Relaxed crystal structures

ThCl2 (P63/mmc), relaxed in HSE06+D3:
{"group": "P6_3/mmc", "cell": {"a": 3.719, "c": 13.224}, "sites": [["Th", "2c", "1/3", "2/3", 0.25], ["Cl", "4f", "1/3", "2/3", 0.6067]]}

Cs2O (P63/mmc), relaxed in HSE06+D3:
{"group": "P6_3/mmc", "cell": {"a": 3.921, "c": 13.429}, "sites": [["O", "2c", "1/3", "2/3", 0.25], ["Cs", "4f", "1/3", "2/3", 0.6283]]}
